Relaxed point defects in MoB2 (R-3m)

Each is one defect in a periodic cell, named by the atoms that it adds and removes. Nearby atoms may have rearranged, and its site needn't be the most stable one. Unless it was free, the lattice is the bulk crystal's, which may come from another functional.

One interstitial H atom (B12HMo6), relaxed in r2SCAN with the lattice free:
19
Lattice="0 5.2449 0.0038 -4.527 -13.1122 -0.0096 0 -1.7432 6.9878" pbc="T T T"
B -3.052 -8.69 0.07
B -3.057 -6.939 0.12
B -1.548 -0.813 0.071
B -0.044 1.8 0.078
B -0.038 3.551 0.127
B -1.548 -4.316 0.2
Mo -3.059 -5.192 1.677
Mo -1.548 -2.559 1.678
Mo -0.036 0.053 1.681
B -3.064 -6.938 3.254
B -1.548 -4.303 3.257
B -0.031 3.552 3.262
B -3.079 -5.177 3.883
B -1.548 -2.591 3.888
B -0.016 0.068 3.887
H -1.548 -0.813 4.815
Mo -3.053 -6.934 5.489
Mo -1.548 -4.313 5.489
Mo -0.043 3.555 5.497
